Relaxed structures: amorphous SiO2/HfO2 with an oxide layer of 75% La and 25% Cs

Each slab has the added oxide between SiO2 below and HfO2 above. Learned potentials melted, quenched and relaxed it. DFT then relaxed only its middle, for up to 12 steps.

A slab (Cs2Hf24La6O106Si24), relaxed in r2SCAN:
162
Lattice="10.5 0 0 0 10.5 0 0 0 30" pbc="T T F"
O 0.8 4.905 5.287
O 2.121 7.28 5.271
O 0.813 2.128 5.633
O 10.127 7.461 5.642
O 3.674 9.359 5.576
O 4.831 1.484 5.681
O 3.021 3.514 5.748
Si 0.868 6.426 5.855
O 6.137 9.443 5.912
Si 1.425 3.586 6.035
O 0.05 10.174 6.045
Si 3.241 7.932 6.243
Si 4.831 10.38 6.155
Si 4.372 2.923 6.436
O 5.405 4.219 6.421
O 4.287 6.705 6.427
Si 9.913 8.779 6.596
O 6.742 6.724 6.664
Si 0.687 0.964 6.782
O 8.355 8.876 6.825
Si 6.857 8.357 6.907
Si 5.452 5.758 7.034
O 2.126 0.716 7.525
O 1.055 6.288 7.473
O 1.073 3.748 7.611
O 4.603 10.493 7.747
O 2.691 8.242 7.76
O 10.264 1.556 8.006
O 4.023 2.496 7.979
O 0.096 8.623 8.058
Si 3.498 0.993 8.377
Si 1.317 7.613 8.363
O 6.269 8.581 8.393
O 5.309 5.519 8.641
Si 0.381 2.865 8.765
O 9.806 3.948 9.319
O 6.634 0.465 9.601
O 1.337 7.014 9.842
Si 6.327 9.368 9.794
O 3.432 0.821 9.945
O 1.353 2.493 9.986
O 7.788 2.838 10.298
Si 5.033 5.416 10.265
O 4.893 9.233 10.604
Si 7.346 1.362 10.75
Si 9.022 3.796 10.711
O 3.651 6.174 10.657
O 7.55 8.765 10.679
O 4.966 3.868 10.83
Si 2.078 6.23 11.045
Si 3.597 10.141 11.018
O 2.21 9.332 11.098
O 6.147 6.129 11.24
O 8.649 0.558 11.258
O 8.514 5.178 11.332
O 1.626 4.719 11.375
Si 1.155 3.174 11.455
O 10.116 8.811 11.557
Si 8.627 9.477 11.709
O 10.061 3.144 11.788
O 6.217 1.682 11.88
Si 5.513 3.113 12.181
Si 1.13 8.716 12.18
Si 7.264 5.535 12.31
O 1.663 7.15 12.323
O 3.823 0.333 12.456
O 1.933 2.277 12.506
O 6.595 4.112 12.896
O 8.056 9.402 13.184
Si 3.19 1.608 13.266
O 4.348 2.782 13.263
O 7.682 6.325 13.622
Cs 5.248 8.171 13.56
O 1.147 9.397 13.612
O 2.769 1.114 14.703
La 8.989 8.382 14.965
Hf 2.038 9.83 15.514
O 3.524 8.664 15.726
La 7.952 4.535 15.778
O 9.975 3.906 16.042
O 0.466 8.737 16.183
O 8.663 6.582 16.416
O 7.47 9.003 16.625
Cs 3.994 2.675 16.759
O 2.514 0.024 17.334
O 7.261 2.83 17.404
O 2.855 5.777 17.478
La 0.817 6.822 17.53
O 9.998 1.164 17.57
Hf 10.411 3.115 17.797
O 5.582 6.75 17.867
La 4.275 9.009 17.907
Hf 7.553 7.377 17.993
La 7.764 0.388 18.123
O 5.183 0.613 18.703
O 1.681 2.735 18.651
O 10.484 5.038 18.657
O 7.854 5.345 18.67
O 9.325 8.199 18.772
Hf 4.123 5.715 18.918
La 1.035 0.137 19.108
O 2.135 8.225 19.127
O 6.512 8.858 19.099
O 5.099 4.041 19.183
Hf 7.008 3.618 19.25
O 9.156 3.049 19.413
O 9.239 0.152 20.057
O 7.063 1.775 20.35
Hf 9.344 5.33 20.322
O 2.605 5.293 20.366
O 4.301 7.186 20.398
Hf 5.173 0.99 20.608
Hf 1.987 3.264 20.572
O 7.829 7.01 20.691
Hf 9.276 8.634 20.748
O 3.65 2.164 20.771
O 0.128 6.861 20.778
O 0.654 1.706 20.921
Hf 2.05 7.412 20.914
Hf 6.069 8.075 20.881
Hf 9.193 1.963 21.065
O 7.825 4.207 21.228
O 4.476 9.7 21.22
O 0.706 9.246 21.282
O 0.304 4.245 21.354
O 7.473 9.511 21.43
O 2.304 2.986 22.927
O 5.801 2.988 22.929
O 9.303 2.982 22.931
O 2.303 8.234 22.943
O 5.801 8.235 22.943
O 9.302 8.231 22.942
O 2.304 0.26 23.131
O 5.806 0.26 23.133
O 9.304 0.255 23.136
O 2.303 5.512 23.128
O 5.808 5.512 23.133
O 9.305 5.51 23.129
Hf 0.554 4.397 23.413
Hf 4.054 4.4 23.413
Hf 7.556 4.398 23.416
Hf 0.555 9.646 23.427
Hf 4.054 9.647 23.427
Hf 7.553 9.645 23.429
Hf 2.305 1.736 24.512
Hf 5.804 1.736 24.514
Hf 9.305 1.731 24.515
Hf 2.304 6.979 24.522
Hf 5.806 6.981 24.524
Hf 9.306 6.978 24.522
O 0.554 0.588 24.945
O 4.054 0.589 24.943
O 7.554 0.587 24.948
O 0.557 3.026 24.884
O 4.05 3.028 24.884
O 7.55 3.025 24.886
O 0.553 5.832 24.944
O 4.054 5.833 24.942
O 7.559 5.832 24.947
O 0.554 8.273 24.898
O 4.053 8.273 24.898
O 7.549 8.272 24.9

A slab (Cs2Hf24La6O106Si24), relaxed in r2SCAN:
162
Lattice="10.5 0 0 0 10.5 0 0 0 30" pbc="T T F"
O 8.537 1.519 5.338
O 7.318 6.586 5.44
O 7.627 9.33 5.375
O 8.149 4.062 5.613
O 9.685 7.836 5.57
O 0.241 3.421 5.681
O 1.026 5.926 5.845
Si 9.214 2.897 5.997
O 5.529 4.662 5.985
Si 8.112 7.9 6.005
Si 7.677 0.293 6.069
O 2.837 4.144 6.232
Si 7.079 5.138 6.175
Si 0.442 7.311 6.423
O 6.146 0.677 6.502
Si 1.261 4.443 6.482
O 1.574 8.473 6.689
Si 4.309 4.074 6.911
O 4.557 2.524 7.223
O 8.451 0.153 7.487
O 9.367 2.627 7.595
O 7.882 7.853 7.626
Si 5.653 1.527 7.822
O 7.405 5.312 7.766
O 10.353 6.924 7.874
O 3.285 7.091 7.987
O 0.984 4.418 8.102
Si 2.449 8.462 8.072
O 4.376 4.827 8.345
Si 8.473 1.536 8.355
O 7.002 2.208 8.425
O 3.362 9.729 8.42
Si 7.291 6.694 8.615
O 5.745 7.101 8.763
Si 4.351 6.326 8.921
O 5.13 0.741 9.151
Si 0.097 7.603 9.345
O 1.518 8.352 9.383
Si 0.657 4.727 9.656
O 8.961 1.002 9.788
O 9.656 8.827 9.844
Si 4.146 10.127 9.842
O 8.016 6.575 10.03
O 9.862 3.882 10.21
O 0.265 6.241 10.181
O 1.957 4.339 10.54
O 3.941 6.454 10.476
O 5.066 8.871 10.458
Si 9.419 10.224 10.652
O 3.214 0.02 11.073
Si 4.718 7.575 11.401
O 0.221 0.321 11.466
Si 7.647 6.354 11.589
Si 9.483 3.992 11.796
O 6.067 6.637 11.816
O 8.328 9.809 11.768
O 8.043 4.79 11.967
Si 1.802 4.051 12.145
O 1.544 2.434 12.242
O 9.353 2.483 12.394
Si 0.215 1.571 12.553
O 0.279 4.657 12.56
O 8.495 7.264 12.554
O 3.9 7.974 12.695
La 2.168 9.492 12.938
Si 8.75 8.801 13.004
O 3.015 4.471 13.063
La 5.416 4.21 13.229
O 10.315 8.847 13.375
O 0.424 0.986 14.019
O 7.897 9.282 14.269
O 5.781 2.324 14.361
La 5.752 0.1 14.873
O 6.257 5.166 14.874
O 3.471 10.1 14.909
Cs 2.492 2.66 15.544
La 9.912 10.013 15.526
O 1.381 8.934 15.626
Cs 1.275 6.138 16.183
Si 2.734 9.549 16.294
O 7.854 0.559 16.449
La 6.381 3.073 16.706
La 6.477 6.467 16.733
O 6.166 8.964 16.651
O 4.897 1.242 16.875
O 8.165 4.729 17.138
O 3.465 8.319 17.061
O 4.712 4.718 17.164
O 8.674 8.583 17.201
Si 7.448 9.695 17.253
O 2.418 0.24 17.361
Hf 3.826 1.236 18.612
O 2.6 3.042 18.636
O 7.741 2.75 18.842
O 7.467 10.152 18.816
O 5.138 2.861 18.947
O 10.248 2.882 18.914
O 2.62 6.281 18.86
O 10.309 6.425 18.879
O 7.796 6.53 18.903
O 5.214 6.57 18.888
Hf 3.892 4.628 19.042
Hf 8.905 4.64 18.994
Hf 3.811 8.024 19.029
O 10.141 9.992 19.009
O 4.672 9.907 19.078
Hf 9.074 8.088 19.269
Hf 8.981 1.228 19.41
O 2.257 1.013 20.148
O 2.229 8.371 20.222
Hf 1.247 2.93 20.31
Hf 1.188 6.301 20.399
Hf 6.414 2.88 20.486
O 7.562 4.653 20.53
Hf 6.467 6.471 20.483
Hf 1.056 9.97 20.501
Hf 6.18 9.966 20.489
O 2.338 4.595 20.648
O 7.559 8.299 20.624
O 7.592 1.14 20.823
O 5.059 4.718 20.825
O 10.326 4.69 20.829
O 5.041 1.204 20.901
O 5.018 8.148 20.907
O 10.305 8.13 20.921
O 10.31 1.232 20.953
O 0.949 2.926 22.576
O 6.196 2.931 22.555
O 0.947 6.431 22.579
O 6.194 6.435 22.558
O 0.949 9.933 22.577
O 6.194 9.942 22.554
O 3.667 2.933 22.759
O 8.921 2.928 22.763
O 3.665 6.435 22.755
O 8.922 6.431 22.766
O 3.665 9.934 22.757
O 8.921 9.93 22.761
Hf 4.784 1.184 23.038
Hf 4.783 4.684 23.039
Hf 4.782 8.186 23.037
Hf 10.039 1.179 23.058
Hf 10.036 4.679 23.061
Hf 10.037 8.182 23.06
Hf 7.444 2.929 24.144
Hf 7.445 6.432 24.145
Hf 7.445 9.933 24.142
Hf 2.203 2.93 24.158
Hf 2.204 6.432 24.158
Hf 2.204 9.932 24.159
O 0.908 1.184 24.535
O 6.152 1.188 24.515
O 0.907 4.681 24.535
O 6.151 4.686 24.512
O 0.908 8.183 24.535
O 6.152 8.191 24.508
O 3.353 1.181 24.575
O 8.594 1.179 24.577
O 3.351 4.684 24.573
O 8.591 4.679 24.576
O 3.352 8.182 24.574
O 8.592 8.182 24.578

A slab (Cs2Hf24La6O106Si24), relaxed in r2SCAN:
162
Lattice="10.5 0 0 0 10.5 0 0 0 30" pbc="T T F"
O 0.289 7.352 5.386
O 8.168 8.371 5.385
O 7.539 0.433 5.545
O 5.524 9.154 5.516
O 8.546 5.795 5.594
O 2.95 8.216 5.591
O 7.878 3.098 5.92
Si 9.219 7.242 5.919
Si 7.068 9.426 5.986
O 3.415 0.221 6.247
Si 4.06 9.236 6.246
O 9.895 1.526 6.313
O 10.325 4.081 6.291
Si 1.636 7.568 6.312
Si 8.265 1.59 6.422
O 1.94 2.366 6.44
Si 8.732 4.411 6.413
Si 0.412 2.685 6.856
O 2.099 6.208 7.085
Si 2.875 1.327 7.29
O 9.375 7.399 7.536
O 1.203 8.597 7.502
O 7.112 9.356 7.618
O 4.313 8.902 7.797
O 4.19 2.051 7.936
O 7.849 1.303 8
O 8.316 4.594 7.957
O 9.588 9.929 8.25
Si 10.303 8.498 8.3
O 1.874 0.763 8.48
O 0.317 2.795 8.485
O 5.764 4.244 8.486
O 3.12 4.274 8.511
Si 2.657 5.803 8.56
Si 8.041 10.284 8.586
Si 4.426 3.384 8.839
O 3.954 6.67 9.016
Si 7.288 4.308 9.219
Si 4.466 8.159 9.167
Si 1.066 1.771 9.502
O 5.979 8.016 9.647
O 1.496 5.955 9.701
O 10.45 8.075 9.822
O 7.464 10.131 10.083
O 7.37 5.607 10.2
O 7.7 3.072 10.26
O 3.603 8.919 10.295
O 0.109 0.797 10.356
O 4.636 3.164 10.414
O 1.912 2.63 10.59
Si 0.545 6.847 10.671
Si 6.773 8.83 10.777
O 4.354 0.74 11.23
O 9.778 6.065 11.345
O 7.948 7.91 11.324
Si 8.117 6.278 11.486
Si 4.11 9.714 11.609
Si 4.733 2.223 11.716
O 1.454 7.517 11.816
Si 10.312 0.736 11.943
Si 7.869 2.571 11.867
O 5.637 9.159 11.93
O 8.722 1.11 12.068
Si 1.903 2.935 12.232
O 6.248 2.342 12.316
Cs 3.988 6.004 12.363
O 0.255 9.785 12.562
O 0.775 1.811 12.72
O 3.508 2.708 12.673
O 1.48 4.372 12.72
O 2.978 9.468 12.721
O 8.691 3.527 12.823
O 7.599 5.896 12.924
Si 1.491 8.738 12.931
La 10.008 5.235 13.99
Cs 7.831 9.15 14.133
O 1.45 8.004 14.315
La 6.292 4.589 14.964
O 1.894 1.77 15.293
La 10.126 1.955 15.328
O 7.6 2.523 15.355
O 9.305 6.734 15.364
O 6.19 6.785 15.611
O 9.621 10.449 15.934
O 4.74 2.958 16.058
O 5.178 0.376 16.24
O 10.422 4.154 16.194
Hf 3.334 1.346 16.457
La 1.488 7.778 16.686
Hf 6.378 1.966 16.756
Hf 7.93 6.665 16.868
O 7.676 8.677 16.913
O 7.285 4.727 16.953
O 2.574 9.954 17.096
La 5.22 8.662 17.168
Hf 8.944 9.968 17.735
O 1.838 5.776 17.873
O 7.419 0.713 17.973
Hf 0.117 4.774 18.089
O 0.194 8.923 18.122
O 9.632 6.539 18.207
O 3.485 7.635 18.195
O 2.868 1.657 18.363
O 10.303 1.04 18.482
O 6.556 6.876 18.477
O 6.065 2.629 18.692
Hf 1.498 10.47 18.907
O 9.051 3.852 19.189
O 5.785 9.595 19.398
O 1.139 3.615 19.453
La 6.664 4.698 19.543
O 3.902 4.442 19.56
Hf 3.079 6.293 19.585
O 8.496 9.049 19.664
Hf 6.452 0.975 19.811
Hf 10.171 7.854 20.02
Hf 10.039 2.375 20.054
Hf 3.028 2.741 20.051
Hf 6.731 7.974 20.139
O 1.134 9.21 20.331
O 1.393 1.374 20.548
O 1.229 6.488 20.457
O 4.97 6.682 20.53
O 8.274 1.397 20.566
O 4.639 1.471 20.572
O 8.259 6.611 20.6
O 6.539 2.647 22.19
O 10.042 2.645 22.19
O 3.042 2.65 22.192
O 3.035 7.899 22.186
O 6.541 7.896 22.188
O 10.044 7.896 22.188
O 3.042 0.124 22.382
O 6.541 0.12 22.38
O 10.041 0.12 22.379
O 3.04 5.372 22.381
O 6.542 5.37 22.381
O 10.041 5.367 22.377
Hf 1.292 1.24 22.673
Hf 4.792 1.241 22.674
Hf 8.292 1.238 22.672
Hf 1.29 6.49 22.67
Hf 4.791 6.488 22.669
Hf 8.293 6.487 22.67
Hf 3.04 3.905 23.774
Hf 6.541 3.903 23.773
Hf 10.041 3.903 23.772
Hf 3.039 9.152 23.77
Hf 6.54 9.153 23.77
Hf 10.041 9.152 23.771
O 1.291 2.612 24.145
O 4.792 2.613 24.146
O 8.29 2.611 24.142
O 1.29 7.861 24.144
O 4.787 7.863 24.137
O 8.293 7.861 24.14
O 1.289 5.054 24.199
O 4.79 5.054 24.199
O 8.292 5.053 24.2
O 1.29 10.303 24.2
O 4.791 10.303 24.199
O 8.29 10.302 24.199

A slab (Cs2Hf24La6O106Si24), relaxed in r2SCAN:
162
Lattice="10.5 0 0 0 10.5 0 0 0 30" pbc="T T F"
O 8.62 4.161 5.32
O 5.714 4.137 5.512
O 0.747 5.16 5.477
O 2.702 7.331 5.605
O 5.277 7.773 5.791
O 3.892 2.138 5.939
O 7.341 6.293 5.929
Si 7.195 4.681 5.99
Si 10.064 4.243 6.139
O 3.81 9.864 6.117
O 3.202 4.806 6.228
Si 2.022 5.938 6.194
Si 4.367 3.67 6.362
Si 3.845 8.242 6.359
O 0.061 2.708 6.488
Si 6.628 7.547 6.645
O 7.486 8.92 6.577
O 9.301 0.423 6.758
Si 3.911 0.792 6.897
Si 8.727 9.537 7.409
O 7.202 4.192 7.528
O 9.757 8.275 7.491
Si 9.943 1.676 7.612
O 9.688 4.899 7.59
O 1.394 6.51 7.577
O 2.667 0.768 7.908
O 5.21 1.019 7.893
O 4.679 3.568 7.952
O 3.847 7.892 7.963
O 6.277 7.185 8.212
Si 0.535 7.675 8.297
Si 8.517 4.153 8.447
O 1.433 8.998 8.541
O 8.979 2.593 8.564
O 0.371 0.977 8.744
Si 1.675 0.043 8.945
Si 5.148 2.332 8.88
O 8.257 10.079 8.859
Si 4.896 7.31 9.07
Cs 1.666 4.077 9.588
O 10.311 6.983 9.576
O 6.507 2.696 9.659
O 8.584 4.972 9.809
O 4.415 5.941 9.818
O 4.026 2.126 10.022
O 4.994 8.357 10.264
O 2.267 0.098 10.4
Si 8.29 10.342 10.493
Si 9.379 6.15 10.648
O 6.739 10.058 10.907
O 8.311 1.403 10.976
Si 7.099 2.482 11.193
O 9.602 9.664 11.178
O 8.131 6.971 11.338
Si 4.188 5.694 11.46
Si 5.518 9.219 11.521
Si 4.229 2.486 11.606
O 10.44 5.446 11.65
O 4.091 4.078 11.699
Si 2.715 0.117 11.949
O 2.815 6.412 11.874
O 5.718 2.003 12.049
O 7.625 3.706 12
O 0.727 7.737 12.083
O 4.17 9.908 12.107
O 5.639 6.005 12.186
O 3.037 1.685 12.352
Si 6.983 6.951 12.521
Si 0.053 9.131 12.502
Si 1.186 6.138 12.667
O 6.246 8.381 12.685
O 1.398 10.147 12.729
Cs 10.388 2.461 12.861
O 1.734 4.687 13.274
O 9.66 9.277 13.801
O 7.612 6.434 13.891
La 6.453 4.139 14.07
O 0.515 6.547 14.192
O 8.771 4.079 14.585
Hf 9.38 5.92 15.029
O 4.424 4.122 15.136
La 2.193 4.686 15.581
La 9.19 9.423 16.108
O 6.478 2.285 16.22
O 6.68 4.933 16.384
O 10.39 4.95 16.501
O 7.033 9.069 16.54
La 8.725 3.153 16.747
O 9.1 7.079 16.7
O 2.894 6.416 16.847
O 9.632 1.034 16.902
Hf 5.133 3.614 16.981
O 3.313 2.562 17.052
La 6.8 6.927 17.599
La 6.54 0.541 17.867
Hf 10.067 6.047 18.411
O 8.534 4.716 18.502
O 4.639 5.124 18.509
O 4.394 10.413 18.532
Hf 2.875 1.364 18.569
O 1.006 2.311 18.577
O 1.335 4.904 18.646
O 8.57 9.931 18.621
O 1.348 10.323 18.635
O 5.376 2.586 18.813
Hf 2.826 6.266 18.776
Hf 9.993 0.965 19.037
O 8.195 2.106 18.956
O 0.971 7.433 19.03
O 8.708 7.232 19.376
O 6.237 8.135 19.497
O 3.316 7.92 19.863
Hf 1.47 9.037 20.149
O 3.06 2.562 20.155
Hf 1.231 3.591 20.202
Hf 8.425 3.686 20.228
Hf 4.735 3.897 20.17
Hf 8.101 8.88 20.212
Hf 4.752 9.316 20.198
O 10.072 2.38 20.597
O 10.069 4.979 20.602
O 10.085 9.969 20.645
O 6.592 4.602 20.679
O 3.026 5.069 20.657
O 2.983 10.324 20.745
O 6.546 10.312 20.699
O 1.297 3.778 22.332
O 4.796 3.783 22.33
O 8.304 3.778 22.332
O 1.301 9.027 22.34
O 4.8 9.032 22.338
O 8.309 9.027 22.341
O 1.296 1.055 22.535
O 4.798 1.057 22.529
O 8.301 1.054 22.534
O 1.299 6.306 22.533
O 4.801 6.31 22.525
O 8.301 6.306 22.53
Hf 3.05 5.195 22.814
Hf 6.549 5.196 22.813
Hf 10.05 5.193 22.818
Hf 3.047 10.444 22.822
Hf 6.548 10.444 22.822
Hf 10.05 10.441 22.826
Hf 1.297 2.533 23.92
Hf 4.797 2.533 23.914
Hf 8.299 2.53 23.918
Hf 1.3 7.778 23.924
Hf 4.802 7.779 23.92
Hf 8.303 7.777 23.923
O 3.048 1.387 24.345
O 6.546 1.387 24.342
O 10.047 1.385 24.348
O 3.047 3.828 24.288
O 6.546 3.827 24.284
O 10.048 3.826 24.294
O 3.054 6.633 24.342
O 6.55 6.633 24.341
O 10.049 6.631 24.346
O 3.049 9.075 24.296
O 6.551 9.075 24.294
O 10.053 9.074 24.303

A slab (Cs2Hf24La6O106Si24), relaxed in r2SCAN:
162
Lattice="10.5 0 0 0 10.5 0 0 0 30" pbc="T T F"
O 6.755 5.609 5.419
O 3.919 6.022 5.409
O 9.316 6.219 5.427
O 10.026 8.776 5.426
O 8.464 3.611 5.593
O 1.366 6.71 5.592
O 8.96 0.891 5.808
Si 8.218 5.173 5.992
Si 10.4 7.28 5.993
O 2.693 2.35 6.106
Si 5.292 5.45 6.093
O 5.055 3.831 6.16
O 0.951 0.298 6.273
Si 9.948 10.167 6.276
Si 2.692 6.386 6.444
Si 8.991 2.382 6.512
O 4.995 1.237 6.801
Si 4.161 2.634 6.778
O 0.071 2.704 6.785
Si 1.38 1.749 6.872
O 3.12 7.67 7.338
O 5.299 9.043 7.412
O 2.547 5.173 7.537
O 5.401 6.365 7.46
O 8.339 5.241 7.612
O 10.437 7.407 7.624
O 9.418 9.768 7.774
Si 5.199 0.071 7.927
O 8.08 2.36 7.866
Si 4.609 7.704 7.995
O 3.86 3.095 8.3
O 1.715 1.569 8.435
O 6.625 0.3 8.634
Si 9.597 8.398 8.624
O 3.906 0.121 8.905
Si 3.162 4.442 8.864
O 8.208 7.57 8.893
Si 8.342 5.941 9.052
Si 7.384 1.705 9.168
O 6.234 2.854 9.413
O 4.532 5.026 9.52
Si 2.73 1.008 9.582
O 4.605 7.729 9.624
O 9.645 5.566 9.943
O 2.047 4.515 10.014
O 7.062 5.342 9.951
O 10.266 8.812 10.024
Si 5.843 4.243 10.113
O 8.255 1.351 10.414
O 2.163 8.038 10.444
O 1.768 0.077 10.497
O 3.354 2.073 10.629
Si 1.092 9.151 10.913
Si 3.651 7.683 10.955
Cs 7.151 9.441 11.262
Si 2.272 5.077 11.539
O 5.294 3.748 11.597
Si 9.745 5.712 11.568
O 3.44 6.208 11.658
Si 3.996 2.79 11.976
O 0.836 5.652 11.987
Cs 10.396 1.886 12.053
O 9.042 7.036 12.097
O 4.279 8.579 12.126
O 9.042 4.436 12.329
O 2.782 3.829 12.436
O 0.82 9.238 12.485
O 4.24 1.674 13.069
La 3.356 10.169 13.77
Si 8.669 4.59 13.922
La 5.782 7.119 13.873
La 9.738 8.061 14.015
O 7.194 5.159 14.195
O 8.653 3.047 14.566
O 9.818 5.471 14.646
O 7.602 8.304 14.593
O 4.912 9.203 14.86
O 1.646 9.58 15.474
O 9.979 0.93 15.681
Si 9.45 2.455 15.867
O 0.351 7.364 15.929
O 5.478 6.625 16.015
O 0.215 3.359 16.227
O 4.326 4.348 16.439
O 2.637 1.603 16.482
La 6.675 4.349 16.511
O 2.813 7.309 16.51
Si 1.567 8.277 16.474
Hf 0.239 5.38 16.64
La 6.299 8.854 16.723
Hf 1.058 0.6 16.891
O 8.415 2.52 17.139
O 8.882 5.486 17.33
Hf 4.098 6.133 17.543
Hf 3.542 2.994 17.668
O 2.041 4.605 17.691
O 1.161 9.132 17.839
O 5.52 2.527 17.928
O 5.974 5.551 18.296
O 4.793 7.975 18.332
O 0.549 6.475 18.381
O 6.653 10.297 18.375
O 0.429 1.335 18.686
Hf 9.009 2.692 19.047
O 3.496 1.39 19.195
O 10.361 4.183 19.268
O 3.83 4.468 19.276
Hf 9.21 5.916 19.307
O 9.108 7.935 19.373
Hf 5.656 1.199 19.467
O 7.832 4.305 19.613
Hf 1.742 4.916 19.749
O 2.713 6.866 19.733
Hf 0.979 8.16 19.768
O 7.836 1.436 19.91
Hf 5.749 4.692 20.074
Hf 4.255 8.245 20.22
O 2.62 9.458 20.164
Hf 1.819 1.02 20.281
La 8.17 9.661 20.465
O 1.576 2.955 20.649
O 5.63 2.805 20.745
O 0.341 6.364 20.744
O 0.225 9.935 20.684
O 5.529 9.867 20.691
O 5.49 6.557 20.77
O 4.125 1.166 22.373
O 9.375 1.171 22.371
O 4.128 4.667 22.374
O 9.378 4.673 22.373
O 4.13 8.172 22.377
O 9.382 8.165 22.374
O 1.399 1.166 22.567
O 6.649 1.167 22.57
O 1.403 4.667 22.569
O 6.653 4.668 22.568
O 1.408 8.166 22.568
O 6.655 8.165 22.57
Hf 0.285 2.917 22.855
Hf 5.535 2.918 22.857
Hf 0.287 6.418 22.858
Hf 5.539 6.416 22.858
Hf 0.288 9.915 22.854
Hf 5.536 9.915 22.858
Hf 2.871 1.165 23.956
Hf 8.12 1.167 23.955
Hf 2.871 4.664 23.958
Hf 8.123 4.667 23.957
Hf 2.874 8.165 23.959
Hf 8.124 8.166 23.958
O 4.162 2.916 24.326
O 9.412 2.919 24.323
O 4.165 6.414 24.327
O 9.416 6.417 24.329
O 4.165 9.918 24.331
O 9.415 9.919 24.322
O 1.722 2.914 24.384
O 6.972 2.919 24.385
O 1.724 6.417 24.387
O 6.975 6.416 24.387
O 1.723 9.915 24.383
O 6.974 9.915 24.384

A slab (Cs2Hf24La6O106Si24), relaxed in r2SCAN:
162
Lattice="10.5 0 0 0 10.5 0 0 0 30" pbc="T T F"
O 10.09 9.16 5.383
O 9.346 1.275 5.467
O 10.116 6.56 5.452
O 9.196 4.045 5.599
O 2.081 8.043 5.692
Si 0.441 7.893 5.964
O 7.469 5.895 6.133
Si 9.087 5.543 6.244
Si 9.2 10.285 6.159
O 4.703 9.292 6.283
O 7.614 9.796 6.255
O 5.853 1.203 6.449
Si 9.341 2.633 6.388
O 4.55 5.86 6.439
Si 3.198 8.731 6.764
Si 6.062 10.117 6.794
O 5.995 3.833 6.91
Si 6.083 5.442 6.906
O 0.166 2.857 7.29
Si 6.465 2.39 7.392
O 8.076 2.392 7.367
O 2.293 9.936 7.359
Si 3.392 6.002 7.641
O 0.282 7.858 7.606
O 10.027 10.475 7.564
O 1.754 5.787 7.707
O 9.614 5.577 7.82
O 3.493 7.612 7.917
O 6.267 6.156 8.349
Si 1.002 10.329 8.258
Si 0.398 6.431 8.416
O 6.15 9.936 8.411
O 3.85 4.76 8.61
O 1.461 1.271 8.84
Si 0.568 2.601 8.832
O 6.029 2.026 8.91
O 1.519 3.768 9.428
O 0.963 9.357 9.543
Si 5.783 0.558 9.566
O 9.798 2.477 9.838
Si 6.722 6.479 9.846
Si 3.042 4.154 9.921
O 7.713 7.709 9.876
O 4.221 0.301 9.99
O 0.39 6.619 10.024
O 7.434 5.238 10.684
O 5.374 6.675 10.74
O 3.685 3 10.789
O 6.667 0.31 10.861
O 2.869 5.423 10.969
Si 0.794 9.887 11.028
O 9.991 0.247 11.321
O 3.775 8.579 11.341
Si 9.877 2.832 11.412
La 8.066 9.228 11.45
Si 3.733 10.178 11.385
O 9.808 4.459 11.476
O 2.136 0.079 11.623
Si 0.255 6.967 11.599
Si 8.5 5.298 11.865
O 0.449 8.549 11.907
Si 4.858 7.551 11.972
O 9.201 6.758 12.145
O 8.493 2.38 12.29
O 0.644 2.468 12.314
Si 2.765 5.66 12.557
O 4.408 0.262 12.728
O 1.259 6.318 12.684
O 6.049 8.247 12.795
La 3.105 2.324 12.898
O 3.949 6.698 13.05
O 7.954 4.71 13.307
Si 7.855 3.101 13.624
O 2.835 4.488 13.622
La 10.198 0.712 13.708
O 8.135 10.057 13.767
O 6.32 2.822 14.119
La 6.035 10.069 14.331
O 1.688 1.436 14.587
O 8.793 2.539 14.835
Cs 0.322 4.716 15.023
O 4.323 1.858 15.44
Si 5.784 2.457 15.676
O 10.083 0.33 16.088
O 6.735 1.197 16.107
La 4.368 7.027 16.45
O 5.912 8.674 16.448
La 2.215 1.629 16.599
Hf 8.686 1.427 16.665
O 6.046 3.616 16.795
Cs 10.133 8.139 16.783
O 2.617 3.903 16.895
O 2.709 8.412 16.944
O 9.738 2.93 17.367
O 7.736 7.501 18.221
O 7.986 0.092 18.306
Hf 6.499 8.982 18.388
O 1.404 0.047 18.487
O 4.575 0.092 18.506
O 4.583 5.47 18.471
O 0.984 5.41 18.635
O 4.682 8.003 18.624
Hf 2.997 9.286 18.704
Hf 6.167 4.01 18.799
Hf 2.801 4.253 18.759
O 8.104 4.803 18.813
Hf 10.009 3.928 19.033
O 1.457 2.821 19.316
O 4.303 2.958 19.313
O 6.691 2.296 19.689
O 9.839 7.617 19.94
Hf 8.095 6.584 20.01
Hf 4.808 1.2 20.13
O 9.623 2.286 20.096
O 2.602 7.848 20.062
Hf 8.155 0.897 20.165
Hf 0.957 1.047 20.155
Hf 4.658 6.674 20.203
Hf 0.972 6.63 20.266
O 6.428 7.749 20.342
O 2.914 0.238 20.611
O 6.182 5.192 20.563
O 2.889 5.318 20.641
O 6.367 10.413 20.623
O 9.883 5.17 20.715
O 9.87 10.366 20.681
O 1.097 1.144 22.301
O 4.609 1.138 22.305
O 8.109 1.143 22.302
O 1.092 6.391 22.298
O 4.608 6.388 22.3
O 8.097 6.394 22.301
O 1.098 3.868 22.491
O 4.601 3.862 22.489
O 8.098 3.867 22.493
O 1.103 9.118 22.487
O 4.606 9.115 22.493
O 8.104 9.116 22.498
Hf 2.849 4.981 22.779
Hf 6.349 4.985 22.784
Hf 9.847 4.986 22.782
Hf 2.854 10.234 22.784
Hf 6.356 10.234 22.787
Hf 9.854 10.238 22.785
Hf 1.098 2.401 23.883
Hf 4.602 2.4 23.884
Hf 8.101 2.4 23.884
Hf 4.603 7.648 23.881
Hf 8.102 7.648 23.885
Hf 1.1 7.651 23.878
O 2.85 6.358 24.243
O 2.851 1.109 24.252
O 6.357 1.11 24.256
O 9.854 1.11 24.258
O 2.85 3.55 24.309
O 6.347 3.551 24.313
O 9.848 3.552 24.311
O 6.351 6.358 24.257
O 9.847 6.36 24.253
O 2.851 8.798 24.309
O 6.351 8.8 24.315
O 9.856 8.801 24.311
